Relaxed crystal structures

ZnIn3AsS4 (P1), relaxed in r2SCAN+rVV10:
{"group": "P1", "cell": {"a": 6.917, "b": 6.934, "c": 5.647, "alpha": 66.02, "beta": 65.51, "gamma": 80.86}, "sites": [["As", "1a", 0, 0, 0], ["Zn", "1a", 0.2955, 0.9029, 0.1555], ["In", "1a", 0.6651, 0.0956, 0.3602], ["In", "1a", 0.8795, 0.7034, 0.9253], ["In", "1a", 0.082, 0.3123, 0.5218], ["S", "1a", 0.5559, 0.7879, 0.8156], ["S", "1a", 0.387, 0.2107, 0.1627], ["S", "1a", 0.7576, 0.4127, 0.4055], ["S", "1a", 0.1983, 0.6072, 0.577]]}

In2AlAsSe3 (P2221), relaxed in r2SCAN+rVV10:
{"group": "P222_1", "cell": {"a": 10.715, "b": 6.034, "c": 5.924}, "sites": [["Al", "2a", 0.9019, 0, 0], ["In", "2a", 0.3556, 0, 0], ["In", "2b", 0.6427, 0.5, 0], ["As", "2d", 0.5, 0.2508, 0.25], ["Se", "2c", 0, 0.2459, 0.25], ["Se", "4e", 0.7877, 0.2552, 0.7485]]}

ZnIn3AsSe4 (R3m), relaxed in r2SCAN+rVV10:
{"group": "R3m", "cell": {"a": 16.451, "c": 10.063}, "sites": [["As", "9b", 0.166, 0.834, 0.3333], ["Zn", "9b", 0.1636, 0.8364, 0.5767], ["In", "9b", 0.2496, 0.7504, 0.2331], ["In", "18c", 0.999, 0.2552, 0.2321], ["Se", "9b", 0.9219, 0.0781, 0.3057], ["Se", "9b", 0.0841, 0.9159, 0.6693], ["Se", "18c", 0.7641, 0.0032, 0.9753]]}

ZnIn3AsSe4 (R3m), relaxed in r2SCAN:
{"group": "R3m", "cell": {"a": 16.606, "c": 10.148}, "sites": [["As", "9b", 0.166, 0.834, 0.3333], ["Zn", "9b", 0.1632, 0.8368, 0.576], ["In", "9b", 0.2493, 0.7507, 0.2336], ["In", "18c", 0.9994, 0.2558, 0.2336], ["Se", "9b", 0.9202, 0.0798, 0.3074], ["Se", "9b", 0.0837, 0.9163, 0.6653], ["Se", "18c", 0.7627, 0.0051, 0.978]]}

CdIn3AsSe4 (R3m), relaxed in r2SCAN+rVV10:
{"group": "R3m", "cell": {"a": 16.695, "c": 10.238}, "sites": [["As", "9b", 0.1678, 0.8322, 0.3333], ["Cd", "9b", 0.1647, 0.8353, 0.5889], ["In", "9b", 0.2505, 0.7495, 0.2338], ["In", "18c", 0.0007, 0.2545, 0.2419], ["Se", "9b", 0.9225, 0.0775, 0.31], ["Se", "9b", 0.0796, 0.9204, 0.6776], ["Se", "18c", 0.7574, 0.9921, 0.9887]]}

CdIn3AsSe4 (R3m), relaxed in HSEsol:
{"group": "R3m", "cell": {"a": 16.65, "c": 10.232}, "sites": [["As", "9b", 0.1679, 0.8321, 0.3333], ["Cd", "9b", 0.1651, 0.8349, 0.5878], ["In", "9b", 0.2503, 0.7497, 0.2333], ["In", "18c", 0.0008, 0.2548, 0.2438], ["Se", "9b", 0.9214, 0.0786, 0.3115], ["Se", "9b", 0.0797, 0.9203, 0.6727], ["Se", "18c", 0.7563, 0.9933, 0.992]]}

In8As2Se9 (P3), relaxed in r2SCAN+rVV10:
{"group": "P3", "cell": {"a": 8.295, "c": 10.104}, "sites": [["In", "1b", "1/3", "2/3", 0.075], ["In", "1c", "2/3", "1/3", 0.4251], ["In", "3d", 0.1676, 0.8317, 0.4443], ["In", "3d", 0.5004, 0.4998, 0.7865], ["As", "1b", "1/3", "2/3", 0.3431], ["As", "1c", "2/3", "1/3", 0.6807], ["Se", "3d", 0.5212, 0.5033, 0.0334], ["Se", "3d", 0.8377, 0.1626, 0.3287], ["Se", "3d", 0.1517, 0.8472, 0.6999]]}

ZnIn6SiAs2Se9 (P3m1), relaxed in r2SCAN+rVV10:
{"group": "P3m1", "cell": {"a": 8.264, "c": 9.785}, "sites": [["Zn", "1a", 0, 0, 0], ["In", "3d", 0.1683, 0.8317, 0.3473], ["In", "3d", 0.5033, 0.4967, 0.993], ["Si", "1b", "1/3", "2/3", 0.6516], ["As", "1a", 0, 0, 0.2486], ["As", "1b", "1/3", "2/3", 0.8971], ["Se", "3d", 0.1779, 0.8221, 0.6081], ["Se", "3d", 0.5142, 0.4858, 0.2599], ["Se", "3d", 0.8399, 0.1601, 0.8954]]}

MgIn3AsSe4 (R3m), relaxed in r2SCAN+rVV10:
{"group": "R3m", "cell": {"a": 16.636, "c": 10.204}, "sites": [["As", "9b", 0.1677, 0.8323, 0.3333], ["Mg", "9b", 0.1653, 0.8347, 0.5878], ["In", "9b", 0.2498, 0.7502, 0.2283], ["In", "18c", 0.0018, 0.2551, 0.2362], ["Se", "9b", 0.9223, 0.0777, 0.3041], ["Se", "9b", 0.081, 0.919, 0.6667], ["Se", "18c", 0.7583, 0.9957, 0.9822]]}

MgZn2In9As3Se12 (P1), relaxed in r2SCAN+rVV10:
{"group": "P1", "cell": {"a": 10.093, "b": 10.12, "c": 10.125, "alpha": 109.27, "beta": 109.13, "gamma": 110.07}, "sites": [["As", "1a", 0.5, 0.5, 0], ["As", "1a", 0.0156, 0.4926, 0.4937], ["As", "1a", 0.4998, -0.0231, 0.4803], ["Zn", "1a", 0.7517, 0.7284, 0.2383], ["Zn", "1a", 0.2496, 0.4914, -0.0197], ["Mg", "1a", 0.2763, 0.7455, 0.7516], ["In", "1a", 0.4979, 0.4799, 0.7393], ["In", "1a", 0.4973, 0.2393, -0.022], ["In", "1a", 0.7473, 0.4748, 0.4711], ["In", "1a", -0.0026, 0.2289, 0.4875], ["In", "1a", 0.0017, 0.4873, 0.232], ["In", "1a", 0.7587, 0.2365, 0.7344], ["In", "1a", 0.4912, 0.7108, 0.4662], ["In", "1a", 0.2419, -0.0253, 0.4849], ["In", "1a", 0.5037, -0.0333, 0.2208], ["Se", "1a", 0.2493, 0.2277, 0.4613], ["Se", "1a", 0.2383, 0.4515, 0.2081], ["Se", "1a", 0.4748, 0.2179, 0.2242], ["Se", "1a", 0.7674, 0.7448, 0.4914], ["Se", "1a", 0.7701, 0.5034, 0.7482], ["Se", "1a", 0.5298, 0.7484, 0.7454], ["Se", "1a", 0.7493, 0.2109, -0.0189], ["Se", "1a", 0.2317, 0.7244, -0.0215], ["Se", "1a", 0.761, -0.0305, 0.2167], ["Se", "1a", 0.2296, -0.0233, 0.7371], ["Se", "1a", -0.0115, 0.7338, 0.2119], ["Se", "1a", 0.0143, 0.2233, 0.7485]]}

CdIn3AsSe4 (P1), relaxed in r2SCAN+rVV10:
{"group": "P1", "cell": {"a": 7.264, "b": 7.209, "c": 5.886, "alpha": 65.84, "beta": 66.04, "gamma": 79.99}, "sites": [["As", "1a", 0, 0, 0], ["Cd", "1a", 0.3063, 0.9016, 0.1581], ["In", "1a", 0.6916, 0.1033, 0.3511], ["In", "1a", 0.8952, 0.7048, 0.9336], ["In", "1a", 0.095, 0.3057, 0.5431], ["Se", "1a", 0.5886, 0.7767, 0.7875], ["Se", "1a", 0.4061, 0.2377, 0.161], ["Se", "1a", 0.7708, 0.4159, 0.42], ["Se", "1a", 0.2199, 0.585, 0.6207]]}

CdIn3AsSe4 (P3m1), relaxed in r2SCAN+rVV10:
{"group": "P3m1", "cell": {"a": 4.178, "c": 16.636}, "sites": [["Cd", "1a", 0, 0, 0], ["Se", "1b", "1/3", "2/3", 0.0833], ["In", "1b", "1/3", "2/3", 0.2348], ["As", "1c", "2/3", "1/3", 0.2941], ["In", "1c", "2/3", "1/3", 0.4487], ["Se", "1a", 0, 0, 0.5174], ["Se", "1b", "1/3", "2/3", 0.6941], ["In", "1c", "2/3", "1/3", 0.764], ["Se", "1c", "2/3", "1/3", 0.9142]]}

CdIn3AsSe4 (C2221), relaxed in r2SCAN+rVV10:
{"group": "C222_1", "cell": {"a": 29.554, "b": 5.882, "c": 5.89}, "sites": [["As", "4b", 0, 0.2529, 0.25], ["In", "4a", 0.9475, 0, 0], ["In", "4a", 0.5534, 0, 0], ["In", "4a", 0.7501, 0, 0], ["Cd", "4a", 0.3479, 0, 0], ["Se", "8c", 0.8938, 0.775, 0.273], ["Se", "8c", 0.803, 0.2239, 0.2763]]}
